Relaxed structures from a DFT study of a free-standing (100) film of 6 cation layers cut from polar orthorhombic (Pca21) ZrO2; polar axis c, in-plane lattice relaxed, with areas as cut, bare

They can include metastable forms, forms that only their symmetry keeps from distorting, and reference structures, such as a clean host or a free molecule. Many lattices were held, and may come from another functional. Learned potentials proposed many of the starting structures, and made any amorphous part.

A film (24 O and 12 Zr atoms), relaxed in r2SCAN+rVV10 with the lattice free:
36
Lattice="5.1082 0.3266 0 0.3279 5.1081 0 0 0 29" pbc="T T F"
O 5.038 0.412 6.998
O 2.647 2.803 6.998
Zr 3.844 1.609 8.04
Zr 1.454 4 8.04
O 2.485 0.251 8.873
O 5.203 2.968 8.873
O 5.057 0.432 9.649
O 2.667 2.823 9.649
Zr 1.277 1.433 10.515
Zr 3.995 4.151 10.514
O 2.86 0.625 11.516
O 0.469 3.016 11.516
O 0.318 0.475 12.264
O 3.036 3.192 12.264
Zr 3.822 1.587 13.268
Zr 1.431 3.978 13.268
O 2.482 0.248 14.193
O 5.2 2.965 14.193
O 5.036 0.411 14.807
O 2.646 2.802 14.807
Zr 1.267 1.424 15.732
Zr 3.986 4.141 15.732
O 2.872 0.638 16.736
O 0.482 3.029 16.735
O 0.305 0.462 17.484
O 3.024 3.179 17.484
Zr 3.831 1.597 18.486
Zr 1.441 3.988 18.485
O 2.503 0.269 19.351
O 5.221 2.987 19.351
O 5.039 0.414 20.127
O 2.649 2.805 20.127
Zr 1.29 1.446 20.96
Zr 4.008 4.163 20.96
O 2.484 0.249 22.002
O 5.202 2.967 22.002
